Relaxed structures from a DFT study of these cases:
- a 2-atom Co cluster on θ-TaN(0001), with a full layer of NH in the places of the next N
- a single Co adatom on θ-TaN(0001), with a full layer of NH in the places of the next N
- a 3-atom Co cluster on θ-TaN(0001), with a full layer of NH in the places of the next N
- a 4-atom Co cluster on θ-TaN(0001), with a full layer of NH in the places of the next N
- a 5-atom Co cluster on θ-TaN(0001), with a full layer of NH in the places of the next N
- a 6-atom Co cluster on θ-TaN(0001), with a full layer of NH in the places of the next N

They can include metastable forms and reference structures, such as a clean host or a free molecule. Learned potentials proposed many of the starting structures, and made any amorphous part.

A slab (Co3H12N48Ta48, net moment 4.2 μB), relaxed in PBEsol with the first 36 atoms held:
111
Lattice="10.1499 0 0 -5.0749 8.79 0 0 0 29.4" pbc="T T F"
Ta 0 0 2
Ta 5.075 0 2
Ta 2.537 1.465 2
Ta 7.612 1.465 2
Ta 0 2.93 2
Ta 5.075 2.93 2
Ta -2.538 4.395 2
Ta 2.537 4.395 2
Ta 0 5.86 2
Ta 5.075 5.86 2
Ta -2.538 7.325 2
Ta 2.537 7.325 2
N 3.383 0 3.44
N 8.458 0 3.44
N 0.846 1.465 3.44
N 5.921 1.465 3.44
N -1.692 2.93 3.44
N 3.383 2.93 3.44
N 0.846 4.395 3.44
N 5.921 4.395 3.44
N -1.692 5.86 3.44
N 3.383 5.86 3.44
N -4.229 7.325 3.44
N 0.846 7.325 3.44
Ta 0 0 4.88
Ta 5.075 0 4.88
Ta 2.537 1.465 4.88
Ta 7.612 1.465 4.88
Ta 0 2.93 4.88
Ta 5.075 2.93 4.88
Ta -2.538 4.395 4.88
Ta 2.537 4.395 4.88
Ta 0 5.86 4.88
Ta 5.075 5.86 4.88
Ta -2.538 7.325 4.88
Ta 2.537 7.325 4.88
N 3.381 0.005 6.311
N 8.462 0 6.315
N 0.846 1.464 6.315
N 5.923 1.466 6.311
N 3.381 2.927 6.315
N 8.458 2.927 6.312
N 0.848 4.394 6.312
N 5.918 4.393 6.306
N -1.692 5.861 6.306
N 3.381 5.858 6.31
N 0.849 7.326 6.306
N 5.917 7.329 6.311
Ta 7.609 4.395 7.748
Ta 0.002 5.862 7.748
Ta 0.002 0.005 7.772
Ta 5.078 0.001 7.752
Ta 2.532 1.465 7.772
Ta 7.615 1.462 7.763
Ta 0.001 2.928 7.756
Ta 5.072 2.926 7.758
Ta 2.539 4.391 7.763
Ta 5.072 5.858 7.752
Ta -2.539 7.328 7.75
Ta 2.542 7.325 7.758
N 8.451 2.933 9.149
N 0.847 4.402 9.149
N -1.697 5.869 9.145
N 3.387 -0.001 9.158
N 0.841 1.473 9.194
N 5.935 1.472 9.164
N 3.382 2.919 9.177
N 5.919 4.386 9.152
N 3.37 5.851 9.164
N 0.854 7.322 9.152
N 5.919 7.321 9.158
N 3.393 8.786 9.177
Ta 5.097 0.001 10.6
Ta 7.61 1.46 10.649
Ta 5.073 2.914 10.615
Ta -0.063 3.039 10.589
Ta 2.543 4.395 10.649
Ta 7.599 4.413 10.594
Ta 5.063 5.841 10.6
Ta -0.009 5.881 10.594
Ta -2.53 7.311 10.6
Ta 2.552 7.319 10.615
Ta 2.561 1.417 10.657
Ta -5.045 8.745 10.657
N 5.915 4.385 11.84
N -1.695 5.865 11.837
N 5.926 7.247 11.839
N 0.857 7.325 11.84
N -1.627 8.747 11.839
N 5.918 1.464 11.857
N 8.384 2.952 11.927
N 0.864 4.471 11.927
N 3.386 5.863 11.857
N 8.477 0.022 11.968
N 3.354 2.925 11.968
N 1.134 0.966 12.321
Co -0.577 1.589 12.583
Co 1.451 2.759 12.582
H 8.14 3.391 12.824
H 0.605 4.9 12.825
H 5.952 1.459 12.877
H 3.801 2.958 12.891
H 5.92 4.423 12.861
H 3.373 5.83 12.877
H -1.719 5.908 12.857
H 5.89 7.196 12.858
H 0.823 7.339 12.861
H 3.15 8.443 12.891
H -1.565 8.753 12.858
H 1.516 0.303 13.004
Co 0.259 2.486 14.436

A slab (Co3H12N48Ta48, net moment 6.9 μB), relaxed in r2SCAN+rVV10 with the first 36 atoms held:
111
Lattice="10.1499 0 0 -5.0749 8.79 0 0 0 29.4" pbc="T T F"
Ta 0 0 2
Ta 5.075 0 2
Ta 2.537 1.465 2
Ta 7.612 1.465 2
Ta 0 2.93 2
Ta 5.075 2.93 2
Ta -2.538 4.395 2
Ta 2.537 4.395 2
Ta 0 5.86 2
Ta 5.075 5.86 2
Ta -2.538 7.325 2
Ta 2.537 7.325 2
N 3.383 0 3.44
N 8.458 0 3.44
N 0.846 1.465 3.44
N 5.921 1.465 3.44
N -1.692 2.93 3.44
N 3.383 2.93 3.44
N 0.846 4.395 3.44
N 5.921 4.395 3.44
N -1.692 5.86 3.44
N 3.383 5.86 3.44
N -4.229 7.325 3.44
N 0.846 7.325 3.44
Ta 0 0 4.88
Ta 5.075 0 4.88
Ta 2.537 1.465 4.88
Ta 7.612 1.465 4.88
Ta 0 2.93 4.88
Ta 5.075 2.93 4.88
Ta -2.538 4.395 4.88
Ta 2.537 4.395 4.88
Ta 0 5.86 4.88
Ta 5.075 5.86 4.88
Ta -2.538 7.325 4.88
Ta 2.537 7.325 4.88
N 3.381 -0.001 6.318
N 8.46 0.003 6.321
N 0.849 1.458 6.314
N 5.921 1.467 6.318
N 3.38 2.93 6.321
N 8.45 2.93 6.314
N 0.849 4.402 6.314
N 5.921 4.393 6.318
N -1.69 5.857 6.321
N 3.381 5.861 6.318
N -4.228 7.326 6.318
N 0.847 7.324 6.318
Ta 0 2.93 7.726
Ta 5.075 0 7.765
Ta 2.539 1.459 7.775
Ta 7.606 1.466 7.775
Ta 5.066 2.93 7.772
Ta 2.539 4.401 7.775
Ta 7.606 4.394 7.775
Ta 0.004 5.865 7.775
Ta 5.075 5.86 7.765
Ta -2.533 7.318 7.772
Ta 2.542 7.332 7.772
Ta -5.071 8.786 7.775
N 8.469 0.019 9.201
N 0.856 1.446 9.16
N 5.915 1.478 9.181
N 3.361 2.93 9.201
N 8.436 2.93 9.16
N 0.856 4.414 9.16
N 5.915 4.382 9.181
N -1.681 5.841 9.201
N 3.375 5.872 9.181
N -4.215 7.327 9.181
N 0.86 7.324 9.181
N -1.7 8.778 9.181
Ta 0 2.93 10.455
Ta 5.075 0 10.622
Ta 5.025 2.93 10.639
Ta 5.075 5.86 10.622
Ta -2.513 7.282 10.639
Ta 2.562 7.368 10.639
Ta 2.539 1.408 10.697
Ta 7.562 1.492 10.697
Ta 7.562 4.368 10.697
Ta 2.539 4.452 10.697
Ta 0.048 5.89 10.697
Ta -5.027 8.76 10.697
N 5.852 1.456 11.879
N 5.852 4.404 11.879
N 3.426 5.915 11.879
N 5.947 7.261 11.879
N 0.872 7.389 11.879
N -1.649 8.735 11.879
N 8.5 0.073 12.021
N 3.299 2.93 12.021
N -1.65 5.787 12.021
N 1.069 1.078 12.374
N 8.011 2.93 12.374
N 1.069 4.782 12.374
Co -0.671 1.767 12.492
Co 1.342 2.93 12.492
Co -0.671 4.093 12.492
H 5.849 1.402 12.89
H 3.733 2.93 12.941
H 5.849 4.458 12.89
H 3.474 5.89 12.89
H -1.867 6.163 12.941
H 5.901 7.232 12.89
H 0.827 7.418 12.89
H 3.208 8.487 12.941
H -1.601 8.76 12.89
H 1.412 0.485 13.129
H 7.326 2.93 13.129
H 1.412 5.376 13.129

A slab (Co3H12N48Ta48, net moment 2.4 μB), relaxed in RPBE with the first 36 atoms held:
111
Lattice="10.1499 0 0 -5.0749 8.79 0 0 0 29.4" pbc="T T F"
Ta 0 0 2
Ta 5.075 0 2
Ta 2.537 1.465 2
Ta 7.612 1.465 2
Ta 0 2.93 2
Ta 5.075 2.93 2
Ta -2.538 4.395 2
Ta 2.537 4.395 2
Ta 0 5.86 2
Ta 5.075 5.86 2
Ta -2.538 7.325 2
Ta 2.537 7.325 2
N 3.383 0 3.44
N 8.458 0 3.44
N 0.846 1.465 3.44
N 5.921 1.465 3.44
N -1.692 2.93 3.44
N 3.383 2.93 3.44
N 0.846 4.395 3.44
N 5.921 4.395 3.44
N -1.692 5.86 3.44
N 3.383 5.86 3.44
N -4.229 7.325 3.44
N 0.846 7.325 3.44
Ta 0 0 4.88
Ta 5.075 0 4.88
Ta 2.537 1.465 4.88
Ta 7.612 1.465 4.88
Ta 0 2.93 4.88
Ta 5.075 2.93 4.88
Ta -2.538 4.395 4.88
Ta 2.537 4.395 4.88
Ta 0 5.86 4.88
Ta 5.075 5.86 4.88
Ta -2.538 7.325 4.88
Ta 2.537 7.325 4.88
N 3.382 -0.001 6.339
N 8.459 0.002 6.342
N 0.849 1.46 6.336
N 5.92 1.467 6.339
N 3.381 2.93 6.342
N 8.452 2.93 6.336
N 0.849 4.4 6.336
N 5.92 4.394 6.339
N -1.691 5.858 6.342
N 3.382 5.861 6.339
N -4.228 7.326 6.339
N 0.847 7.324 6.339
Ta 5.075 0 7.808
Ta 2.538 1.46 7.819
Ta 7.608 1.466 7.819
Ta 0 2.93 7.774
Ta 5.067 2.93 7.815
Ta 2.538 4.4 7.819
Ta 7.608 4.394 7.819
Ta 0.003 5.863 7.819
Ta 5.075 5.86 7.808
Ta -2.534 7.318 7.815
Ta 2.541 7.332 7.815
Ta -5.072 8.787 7.819
N 0.855 1.448 9.22
N 5.915 1.478 9.247
N 8.439 2.93 9.22
N 0.855 4.412 9.22
N 5.915 4.381 9.247
N 3.374 5.872 9.247
N -4.215 7.327 9.247
N 0.86 7.323 9.247
N -1.701 8.778 9.247
N 8.47 0.021 9.266
N 3.359 2.93 9.266
N -1.68 5.839 9.266
Ta 0 2.93 10.559
Ta 5.075 0 10.702
Ta 5.025 2.93 10.719
Ta 5.075 5.86 10.702
Ta -2.513 7.282 10.719
Ta 2.562 7.368 10.719
Ta 2.527 1.414 10.794
Ta 7.573 1.5 10.794
Ta 2.527 4.446 10.794
Ta 7.573 4.36 10.794
Ta 0.05 5.877 10.794
Ta -5.025 8.774 10.794
N 5.85 1.454 11.981
N 5.85 4.406 11.981
N 3.428 5.916 11.981
N 5.946 7.258 11.981
N 0.871 7.392 11.981
N -1.647 8.734 11.981
N 8.492 0.059 12.135
N 3.315 2.93 12.135
N -1.658 5.801 12.135
N 1.079 1.061 12.53
N 7.991 2.93 12.53
N 1.079 4.799 12.53
Co -0.677 1.758 12.641
Co 1.353 2.93 12.641
Co -0.677 4.102 12.641
H 5.827 1.402 12.997
H 5.827 4.459 12.997
H 3.485 5.909 12.997
H 5.912 7.213 12.997
H 0.837 7.438 12.997
H -1.59 8.741 12.997
H 3.744 2.93 13.063
H -1.873 6.173 13.063
H 3.202 8.477 13.063
H 1.423 0.464 13.288
H 7.302 2.93 13.288
H 1.423 5.396 13.288

A slab (Co3H12N48Ta48, net moment 11.3 μB), relaxed in r2SCAN+rVV10 with the first 36 atoms held:
111
Lattice="10.1499 0 0 -5.0749 8.79 0 0 0 29.4" pbc="T T F"
Ta 0 0 2
Ta 5.075 0 2
Ta 2.537 1.465 2
Ta 7.612 1.465 2
Ta 0 2.93 2
Ta 5.075 2.93 2
Ta -2.538 4.395 2
Ta 2.537 4.395 2
Ta 0 5.86 2
Ta 5.075 5.86 2
Ta -2.538 7.325 2
Ta 2.537 7.325 2
N 3.383 0 3.44
N 8.458 0 3.44
N 0.846 1.465 3.44
N 5.921 1.465 3.44
N -1.692 2.93 3.44
N 3.383 2.93 3.44
N 0.846 4.395 3.44
N 5.921 4.395 3.44
N -1.692 5.86 3.44
N 3.383 5.86 3.44
N -4.229 7.325 3.44
N 0.846 7.325 3.44
Ta 0 0 4.88
Ta 5.075 0 4.88
Ta 2.537 1.465 4.88
Ta 7.612 1.465 4.88
Ta 0 2.93 4.88
Ta 5.075 2.93 4.88
Ta -2.538 4.395 4.88
Ta 2.537 4.395 4.88
Ta 0 5.86 4.88
Ta 5.075 5.86 4.88
Ta -2.538 7.325 4.88
Ta 2.537 7.325 4.88
N 3.386 -0.001 6.315
N 8.458 -0.001 6.322
N 0.844 1.461 6.315
N 5.923 1.464 6.319
N 3.385 2.93 6.31
N 8.455 2.927 6.315
N 0.845 4.394 6.31
N 5.919 4.397 6.315
N -1.693 5.861 6.31
N 3.384 5.863 6.318
N 0.848 7.327 6.318
N 5.919 7.327 6.319
Ta 5.079 0.003 7.775
Ta 2.539 1.462 7.763
Ta 7.612 1.462 7.782
Ta -0.003 2.925 7.762
Ta 5.075 2.931 7.767
Ta 2.538 4.395 7.759
Ta 7.609 4.396 7.763
Ta -0.001 5.86 7.759
Ta 5.075 5.865 7.775
Ta -2.538 7.326 7.767
Ta 2.54 7.33 7.778
Ta 5.072 8.788 7.782
N 8.458 0 9.215
N 0.847 1.457 9.175
N 5.922 1.468 9.191
N 3.385 2.933 9.163
N 8.45 2.928 9.175
N 0.841 4.387 9.162
N 5.907 4.406 9.179
N -1.69 5.864 9.163
N 3.38 5.861 9.18
N -4.227 7.328 9.191
N 0.848 7.322 9.18
N -1.676 8.784 9.179
Ta 2.554 1.462 10.624
Ta 0.004 2.938 10.623
Ta 5.081 2.939 10.63
Ta 2.529 4.38 10.609
Ta 7.601 4.408 10.624
Ta -0.01 5.846 10.609
Ta -2.533 7.335 10.63
Ta 0.029 0.03 10.673
Ta 5.063 0 10.671
Ta 7.624 1.506 10.673
Ta 5.08 5.85 10.671
Ta 2.49 7.243 10.66
N 0.9 1.507 11.863
N 3.387 2.93 11.862
N -1.683 2.998 11.863
N 0.843 4.391 11.855
N 5.924 4.386 11.882
N -1.694 5.864 11.862
N -1.702 8.789 11.882
N 5.918 1.469 12.001
N 3.376 5.791 11.97
N -4.224 7.325 12.001
N 0.789 7.285 11.97
N 8.698 0.415 12.21
H 3.094 5.312 12.822
H 0.516 6.8 12.822
Co 4.064 7.423 12.785
Co 1.859 8.696 12.785
H 3.391 0.011 12.894
H 9.062 1.047 12.921
H 0.957 1.508 12.874
H 5.631 1.901 12.877
H 3.349 2.914 12.874
H -1.711 3.048 12.874
H 0.82 4.351 12.867
H 5.926 4.408 12.894
H -1.689 5.822 12.874
H -3.707 7.292 12.877
Co 2.758 7.708 14.662

A slab (Co3H12N48Ta48, net moment 7.1 μB), relaxed in RPBE with the first 36 atoms held:
111
Lattice="10.1499 0 0 -5.0749 8.79 0 0 0 29.4" pbc="T T F"
Ta 0 0 2
Ta 5.075 0 2
Ta 2.537 1.465 2
Ta 7.612 1.465 2
Ta 0 2.93 2
Ta 5.075 2.93 2
Ta -2.538 4.395 2
Ta 2.537 4.395 2
Ta 0 5.86 2
Ta 5.075 5.86 2
Ta -2.538 7.325 2
Ta 2.537 7.325 2
N 3.383 0 3.44
N 8.458 0 3.44
N 0.846 1.465 3.44
N 5.921 1.465 3.44
N -1.692 2.93 3.44
N 3.383 2.93 3.44
N 0.846 4.395 3.44
N 5.921 4.395 3.44
N -1.692 5.86 3.44
N 3.383 5.86 3.44
N -4.229 7.325 3.44
N 0.846 7.325 3.44
Ta 0 0 4.88
Ta 5.075 0 4.88
Ta 2.537 1.465 4.88
Ta 7.612 1.465 4.88
Ta 0 2.93 4.88
Ta 5.075 2.93 4.88
Ta -2.538 4.395 4.88
Ta 2.537 4.395 4.88
Ta 0 5.86 4.88
Ta 5.075 5.86 4.88
Ta -2.538 7.325 4.88
Ta 2.537 7.325 4.88
N 3.386 0 6.337
N 8.458 0 6.342
N 0.844 1.461 6.338
N 5.923 1.465 6.341
N 3.385 2.929 6.332
N 8.455 2.926 6.338
N 0.845 4.394 6.332
N 5.919 4.397 6.337
N -1.693 5.861 6.332
N 3.384 5.863 6.339
N -4.231 7.327 6.341
N 0.848 7.327 6.339
Ta 5.079 0.003 7.818
Ta 2.539 1.463 7.808
Ta 7.612 1.461 7.827
Ta -0.003 2.925 7.807
Ta 5.076 2.931 7.812
Ta 2.538 4.395 7.803
Ta 7.609 4.395 7.808
Ta -0.001 5.86 7.803
Ta 5.075 5.865 7.818
Ta -2.538 7.326 7.812
Ta 2.54 7.33 7.819
Ta 5.071 8.788 7.827
N 0.847 1.457 9.244
N 3.385 2.934 9.23
N 8.451 2.927 9.244
N 0.84 4.386 9.227
N 5.907 4.408 9.245
N -1.69 5.864 9.23
N 3.381 5.862 9.241
N 0.848 7.324 9.241
N -1.674 8.785 9.245
N 5.923 1.467 9.255
N -4.228 7.328 9.255
N 3.382 8.788 9.276
Ta 2.555 1.463 10.709
Ta 0.003 2.936 10.711
Ta 5.081 2.941 10.719
Ta 2.529 4.381 10.695
Ta 7.602 4.409 10.709
Ta -0.008 5.846 10.695
Ta -2.531 7.336 10.719
Ta 2.495 7.251 10.74
Ta 0.019 0.021 10.772
Ta 5.075 0.004 10.763
Ta 7.621 1.492 10.772
Ta 5.079 5.862 10.763
N 3.376 0.001 11.991
N 0.906 1.506 11.973
N 3.388 2.931 11.969
N -1.687 3.003 11.973
N 0.843 4.39 11.96
N 5.925 4.389 11.991
N -1.694 5.864 11.969
N 5.917 1.48 12.105
N 3.376 5.793 12.074
N -4.215 7.33 12.105
N 0.791 7.286 12.074
N 8.713 0.442 12.359
H 3.387 0.011 13.008
H 0.969 1.511 12.989
H 5.652 1.872 13.011
H 3.352 2.915 12.987
H -1.714 3.06 12.989
H 0.824 4.358 12.977
H 5.928 4.404 13.008
H 3.128 5.337 12.955
H -1.689 5.825 12.987
H 0.52 6.842 12.955
H -3.743 7.295 13.011
Co 4.029 7.431 12.952
Co 1.883 8.67 12.952
H 9.086 1.088 13.058
Co 2.798 7.777 14.813

A slab (Co4H12N48Ta48, net moment 9.5 μB), relaxed in PBEsol with the first 36 atoms held:
112
Lattice="10.1499 0 0 -5.0749 8.79 0 0 0 29.4" pbc="T T F"
Ta 0 0 2
Ta 5.075 0 2
Ta 2.537 1.465 2
Ta 7.612 1.465 2
Ta 0 2.93 2
Ta 5.075 2.93 2
Ta -2.538 4.395 2
Ta 2.537 4.395 2
Ta 0 5.86 2
Ta 5.075 5.86 2
Ta -2.538 7.325 2
Ta 2.537 7.325 2
N 3.383 0 3.44
N 8.458 0 3.44
N 0.846 1.465 3.44
N 5.921 1.465 3.44
N -1.692 2.93 3.44
N 3.383 2.93 3.44
N 0.846 4.395 3.44
N 5.921 4.395 3.44
N -1.692 5.86 3.44
N 3.383 5.86 3.44
N -4.229 7.325 3.44
N 0.846 7.325 3.44
Ta 0 0 4.88
Ta 5.075 0 4.88
Ta 2.537 1.465 4.88
Ta 7.612 1.465 4.88
Ta 0 2.93 4.88
Ta 5.075 2.93 4.88
Ta -2.538 4.395 4.88
Ta 2.537 4.395 4.88
Ta 0 5.86 4.88
Ta 5.075 5.86 4.88
Ta -2.538 7.325 4.88
Ta 2.537 7.325 4.88
N 3.383 0 6.309
N 8.458 0 6.309
N 0.845 1.465 6.309
N 5.922 1.464 6.308
N -1.691 2.929 6.308
N 3.382 2.93 6.308
N 0.845 4.395 6.309
N 5.921 4.395 6.306
N -1.691 5.861 6.308
N 3.382 5.86 6.308
N -4.229 7.326 6.308
N 0.846 7.325 6.309
Ta 0 0.001 7.76
Ta 5.075 0 7.759
Ta 2.537 1.465 7.759
Ta 7.613 1.464 7.758
Ta 0 2.93 7.76
Ta 5.075 2.93 7.754
Ta -2.536 4.395 7.755
Ta 2.536 4.395 7.758
Ta 0 5.86 7.76
Ta 5.074 5.861 7.754
Ta -2.537 7.326 7.758
Ta 2.537 7.325 7.759
N 5.922 4.396 9.146
N 3.384 0.001 9.158
N 8.459 0 9.16
N 0.846 1.464 9.16
N 5.921 1.466 9.152
N 3.384 2.931 9.152
N 8.458 2.929 9.154
N 0.845 4.396 9.16
N -1.692 5.86 9.156
N 3.382 5.859 9.154
N -4.229 7.325 9.156
N 0.845 7.325 9.16
Ta 0.001 -0.001 10.62
Ta 5.075 0.002 10.617
Ta 2.54 1.466 10.617
Ta 7.611 1.466 10.618
Ta 0.002 2.931 10.618
Ta 5.075 2.931 10.6
Ta -2.535 4.394 10.603
Ta 2.539 4.394 10.618
Ta -0.001 5.86 10.62
Ta 5.073 5.862 10.602
Ta -2.538 7.324 10.615
Ta 2.537 7.327 10.618
N 3.384 0.001 11.843
N 0.847 1.465 11.846
N 5.92 1.467 11.836
N 3.386 2.931 11.836
N 8.457 2.929 11.845
N 0.845 4.395 11.846
N 5.922 4.398 11.812
N -1.698 5.859 11.841
N 3.384 5.859 11.844
N 0.846 7.326 11.846
N 5.923 7.319 11.841
N 3.383 8.789 11.846
H 3.385 0.002 12.865
H 8.448 0.006 12.867
H 0.857 1.469 12.867
H 5.875 1.544 12.87
H -1.68 2.95 12.877
H 3.476 2.932 12.869
H 0.857 4.39 12.867
H 5.949 4.451 12.855
H -1.76 5.816 12.864
H 3.399 5.873 12.875
H 5.916 7.244 12.864
H 0.845 7.335 12.867
Co 6.766 3.256 14.643
Co 4.526 4.558 14.672
Co 4.837 2.506 15.086
Co 6.445 5.269 15.214

A slab (Co4H12N48Ta48, net moment 9.8 μB), relaxed in PBEsol with the first 36 atoms held:
112
Lattice="10.1499 0 0 -5.0749 8.79 0 0 0 29.4" pbc="T T F"
Ta 0 0 2
Ta 5.075 0 2
Ta 2.537 1.465 2
Ta 7.612 1.465 2
Ta 0 2.93 2
Ta 5.075 2.93 2
Ta -2.538 4.395 2
Ta 2.537 4.395 2
Ta 0 5.86 2
Ta 5.075 5.86 2
Ta -2.538 7.325 2
Ta 2.537 7.325 2
N 3.383 0 3.44
N 8.458 0 3.44
N 0.846 1.465 3.44
N 5.921 1.465 3.44
N -1.692 2.93 3.44
N 3.383 2.93 3.44
N 0.846 4.395 3.44
N 5.921 4.395 3.44
N -1.692 5.86 3.44
N 3.383 5.86 3.44
N -4.229 7.325 3.44
N 0.846 7.325 3.44
Ta 0 0 4.88
Ta 5.075 0 4.88
Ta 2.537 1.465 4.88
Ta 7.612 1.465 4.88
Ta 0 2.93 4.88
Ta 5.075 2.93 4.88
Ta -2.538 4.395 4.88
Ta 2.537 4.395 4.88
Ta 0 5.86 4.88
Ta 5.075 5.86 4.88
Ta -2.538 7.325 4.88
Ta 2.537 7.325 4.88
N 3.384 -0.001 6.307
N 8.457 0 6.308
N 0.845 1.466 6.307
N 5.921 1.466 6.309
N -1.692 2.93 6.309
N 3.384 2.932 6.308
N 0.846 4.395 6.309
N 5.921 4.395 6.309
N -1.691 5.859 6.308
N 3.383 5.86 6.309
N 0.846 7.324 6.309
N 5.92 7.324 6.308
Ta 5.075 0 7.757
Ta 10.148 0 7.755
Ta 2.538 1.466 7.753
Ta 7.612 1.465 7.76
Ta -0.001 2.931 7.758
Ta 5.075 2.931 7.759
Ta -2.537 4.395 7.76
Ta 2.538 4.396 7.759
Ta 0 5.86 7.76
Ta 5.075 5.86 7.759
Ta -2.537 7.324 7.755
Ta 2.537 7.325 7.76
N 3.382 0 9.147
N 0.845 1.464 9.148
N -4.229 7.326 9.15
N 8.457 0 9.157
N 5.919 1.465 9.158
N -1.691 2.929 9.159
N 3.383 2.931 9.152
N 0.847 4.394 9.158
N 5.921 4.396 9.16
N -1.691 5.86 9.157
N 3.384 5.861 9.16
N 0.844 7.325 9.159
Ta 0.001 0.001 10.606
Ta 5.072 0.002 10.614
Ta 2.538 1.466 10.599
Ta 7.612 1.464 10.619
Ta 0.003 2.929 10.614
Ta 5.075 2.931 10.617
Ta -2.537 4.393 10.619
Ta 2.538 4.396 10.617
Ta -0.001 5.859 10.619
Ta 5.076 5.862 10.62
Ta -2.538 7.327 10.606
Ta 2.535 7.325 10.619
N 3.379 0 11.823
N 8.461 0.001 11.841
N 0.848 1.461 11.823
N 5.919 1.465 11.843
N -1.69 2.928 11.844
N 3.384 2.931 11.835
N 0.846 4.393 11.844
N 5.921 4.396 11.845
N -1.693 5.863 11.841
N 3.384 5.861 11.845
N -4.228 7.328 11.834
N 0.843 7.326 11.844
H 3.313 0.028 12.867
H 8.52 0.004 12.863
H 0.908 1.418 12.867
H 5.882 1.457 12.865
H -1.669 2.92 12.866
H 3.342 2.855 12.868
H 0.857 4.359 12.865
H 5.915 4.401 12.866
H -1.72 5.918 12.862
H 3.39 5.858 12.866
H 0.824 7.34 12.866
H -4.189 7.394 12.871
Co 0.775 1.335 15.041
Co 2.805 1.885 15.031
Co -3.728 8.099 15.039
Co -1.697 8.651 15.036

A slab (Co4H12N48Ta48, net moment 3 μB), relaxed in PBEsol with the first 36 atoms held:
112
Lattice="10.1499 0 0 -5.0749 8.79 0 0 0 29.4" pbc="T T F"
Ta 0 0 2
Ta 5.075 0 2
Ta 2.537 1.465 2
Ta 7.612 1.465 2
Ta 0 2.93 2
Ta 5.075 2.93 2
Ta -2.538 4.395 2
Ta 2.537 4.395 2
Ta 0 5.86 2
Ta 5.075 5.86 2
Ta -2.538 7.325 2
Ta 2.537 7.325 2
N 3.383 0 3.44
N 8.458 0 3.44
N 0.846 1.465 3.44
N 5.921 1.465 3.44
N -1.692 2.93 3.44
N 3.383 2.93 3.44
N 0.846 4.395 3.44
N 5.921 4.395 3.44
N -1.692 5.86 3.44
N 3.383 5.86 3.44
N -4.229 7.325 3.44
N 0.846 7.325 3.44
Ta 0 0 4.88
Ta 5.075 0 4.88
Ta 2.537 1.465 4.88
Ta 7.612 1.465 4.88
Ta 0 2.93 4.88
Ta 5.075 2.93 4.88
Ta -2.538 4.395 4.88
Ta 2.537 4.395 4.88
Ta 0 5.86 4.88
Ta 5.075 5.86 4.88
Ta -2.538 7.325 4.88
Ta 2.537 7.325 4.88
N 8.462 0.006 6.311
N 0.844 1.465 6.311
N 5.922 1.462 6.315
N -1.691 2.929 6.311
N 3.384 2.931 6.31
N 0.847 4.398 6.315
N 5.919 4.395 6.31
N -1.691 5.862 6.311
N 3.387 5.854 6.311
N 0.838 7.325 6.311
N 5.917 7.325 6.315
N -1.691 8.788 6.311
Ta 2.537 7.325 7.725
Ta 0.001 0.005 7.764
Ta 2.537 1.465 7.751
Ta 7.616 1.469 7.764
Ta 0.004 2.937 7.758
Ta 5.079 2.923 7.758
Ta -2.538 4.395 7.751
Ta 2.541 4.391 7.764
Ta -0.005 5.861 7.764
Ta 5.077 5.855 7.764
Ta -2.546 7.325 7.758
Ta -0.005 8.789 7.764
N 8.464 0.011 9.142
N 3.39 5.849 9.14
N 0.833 7.326 9.142
N 0.836 1.477 9.161
N 5.928 1.451 9.181
N -1.677 2.928 9.161
N 3.398 2.932 9.16
N 0.853 4.409 9.181
N 5.911 4.383 9.16
N -1.697 5.874 9.16
N 5.905 7.326 9.181
N -1.698 8.776 9.161
Ta 2.539 7.322 10.479
Ta 2.537 1.465 10.592
Ta 5.094 2.897 10.61
Ta 0.019 2.964 10.611
Ta -2.538 4.395 10.592
Ta -2.576 7.325 10.611
Ta 0.002 0.047 10.67
Ta 7.653 1.492 10.671
Ta 2.576 4.369 10.669
Ta 5.078 5.814 10.669
Ta -0.042 5.882 10.67
Ta -0.044 8.769 10.67
N 3.322 0.012 11.848
N 0.886 1.511 11.848
N 3.403 2.873 11.848
N -1.672 2.989 11.848
N 5.961 4.349 11.848
N -1.752 5.848 11.848
N 5.953 1.409 11.976
N 0.879 4.452 11.977
N 5.854 7.324 11.977
N 8.683 0.392 12.312
N 3.609 5.47 12.304
N 0.394 7.326 12.311
Co 1.833 6.11 12.466
Co 3.942 7.327 12.466
Co 1.834 8.544 12.457
H 3.321 0.061 12.868
H 0.929 1.489 12.868
H 5.734 1.787 12.904
H 3.361 2.846 12.868
H -1.713 3.015 12.868
H 0.661 4.072 12.905
H 6.005 4.372 12.868
H -1.754 5.8 12.868
H -3.856 7.323 12.904
H 9.033 1 13.064
H 3.961 4.86 13.053
H -0.307 7.327 13.064
Co 2.539 7.322 14.303
